Relaxed structures from a DFT study of CCC adsorbed on Al-terminated Al3Ta(110)

They can include metastable forms and reference structures, such as a clean host or a free molecule. Learned potentials proposed many of the starting structures, and made any amorphous part.

A slab (Al66C3Ta18), relaxed in rev-vdW-DF2 with the first 48 atoms held:
87
Lattice="10.8783 0 0 -2.7196 12.8247 0 0 0 22.5" pbc="T T F"
Al 1.36 2.138 6
Al 4.079 2.138 6
Al 6.799 2.138 6
Al 9.518 2.138 6
Al -1.36 6.412 6
Al 1.36 6.412 6
Al 4.079 6.412 6
Al 6.799 6.412 6
Al -1.36 10.687 6
Al 1.36 10.687 6
Al 4.079 10.687 6
Al 6.799 10.687 6
Al 0 0 7.36
Ta 2.72 0 7.36
Al 5.439 0 7.36
Ta 8.159 0 7.36
Ta 0 4.275 7.36
Al 2.72 4.275 7.36
Ta 5.439 4.275 7.36
Al 8.159 4.275 7.36
Al 0 8.55 7.36
Ta 2.72 8.55 7.36
Al 5.439 8.55 7.36
Ta 8.159 8.55 7.36
Al 1.36 2.138 8.72
Al 4.079 2.138 8.72
Al 6.799 2.138 8.72
Al 9.518 2.138 8.72
Al -1.36 6.412 8.72
Al 1.36 6.412 8.72
Al 4.079 6.412 8.72
Al 6.799 6.412 8.72
Al -1.36 10.687 8.72
Al 1.36 10.687 8.72
Al 4.079 10.687 8.72
Al 6.799 10.687 8.72
Ta 0 0 10.079
Al 2.72 0 10.079
Ta 5.439 0 10.079
Al 8.159 0 10.079
Al 0 4.275 10.079
Ta 2.72 4.275 10.079
Al 5.439 4.275 10.079
Ta 8.159 4.275 10.079
Ta 0 8.55 10.079
Al 2.72 8.55 10.079
Ta 5.439 8.55 10.079
Al 8.159 8.55 10.079
Al 1.355 2.143 11.407
Al 4.084 2.143 11.409
Al 6.803 2.125 11.443
Al 9.515 2.126 11.443
Al -1.358 6.412 11.41
Al 1.36 6.412 11.41
Al 4.077 6.413 11.41
Al 6.799 6.412 11.411
Al -1.365 10.682 11.409
Al 1.364 10.681 11.407
Al 4.082 10.699 11.443
Al 6.795 10.7 11.443
Ta 2.719 0 12.752
Ta -0.001 4.279 12.781
Ta 5.44 4.285 12.787
Ta 2.72 8.545 12.781
Ta 8.157 8.539 12.787
Ta 8.158 0 12.861
Al 0.029 -0.001 12.972
Al 5.409 0.001 12.972
Al 2.718 4.279 12.998
Al 8.159 4.283 12.956
Al 0 8.546 12.998
Al 5.438 8.542 12.956
Al 1.4 2.126 14.043
Al 4.037 2.126 14.045
Al 1.359 6.412 14.045
Al -1.318 10.699 14.045
Al 1.319 10.699 14.043
Al 6.656 2.213 14.13
Al 9.661 2.213 14.129
Al -1.358 6.415 14.053
Al 4.076 6.41 14.053
Al 6.798 6.412 14.059
Al 3.936 10.612 14.129
Al 6.941 10.612 14.13
C 8.158 1.3 15.045
C 5.439 11.524 15.045
C 8.158 0 15.254

A slab (Al66C3Ta18), relaxed in rev-vdW-DF2 with the first 48 atoms held:
87
Lattice="10.8783 0 0 -2.7196 12.8247 0 0 0 22.5" pbc="T T F"
Al 1.36 2.138 6
Al 4.079 2.138 6
Al 6.799 2.138 6
Al 9.518 2.138 6
Al -1.36 6.412 6
Al 1.36 6.412 6
Al 4.079 6.412 6
Al 6.799 6.412 6
Al -1.36 10.687 6
Al 1.36 10.687 6
Al 4.079 10.687 6
Al 6.799 10.687 6
Al 0 0 7.36
Ta 2.72 0 7.36
Al 5.439 0 7.36
Ta 8.159 0 7.36
Ta 0 4.275 7.36
Al 2.72 4.275 7.36
Ta 5.439 4.275 7.36
Al 8.159 4.275 7.36
Al 0 8.55 7.36
Ta 2.72 8.55 7.36
Al 5.439 8.55 7.36
Ta 8.159 8.55 7.36
Al 1.36 2.138 8.72
Al 4.079 2.138 8.72
Al 6.799 2.138 8.72
Al 9.518 2.138 8.72
Al -1.36 6.412 8.72
Al 1.36 6.412 8.72
Al 4.079 6.412 8.72
Al 6.799 6.412 8.72
Al -1.36 10.687 8.72
Al 1.36 10.687 8.72
Al 4.079 10.687 8.72
Al 6.799 10.687 8.72
Ta 0 0 10.079
Al 2.72 0 10.079
Ta 5.439 0 10.079
Al 8.159 0 10.079
Al 0 4.275 10.079
Ta 2.72 4.275 10.079
Al 5.439 4.275 10.079
Ta 8.159 4.275 10.079
Ta 0 8.55 10.079
Al 2.72 8.55 10.079
Ta 5.439 8.55 10.079
Al 8.159 8.55 10.079
Al 1.373 2.14 11.395
Al 9.532 2.131 11.408
Al 6.804 2.151 11.425
Al 1.356 6.424 11.405
Al 6.781 6.405 11.443
Al 9.503 6.409 11.412
Al -1.363 10.684 11.405
Al 1.353 10.694 11.398
Al 4.085 10.688 11.396
Al 6.806 10.69 11.402
Al 4.088 2.145 11.483
Al 4.071 6.387 11.468
Ta 2.704 0.005 12.784
Ta 0 4.25 12.776
Ta 2.704 8.606 12.763
Ta 8.161 8.553 12.781
Ta 5.462 12.802 12.773
Ta 5.46 4.311 12.853
Al 5.447 8.6 12.912
Al 2.752 12.782 12.921
Al 8.172 4.252 13.013
Al -0.008 8.559 12.993
Al 8.15 12.796 12.976
Al 2.672 4.326 13.075
Al 1.311 2.089 14.014
Al 9.503 2.109 14.047
Al 1.31 6.429 14.045
Al -1.362 10.689 14.046
Al 1.347 10.705 14.04
Al 4.082 10.705 14.047
Al 6.824 2.062 14.072
Al -1.316 6.404 14.051
Al 6.948 6.493 14.131
Al 3.927 6.68 14.121
Al 6.815 10.681 14.058
Al 4.112 1.748 14.322
C 3.866 3.625 14.651
C 5.428 5.669 15.004
C 4.651 4.605 15.061
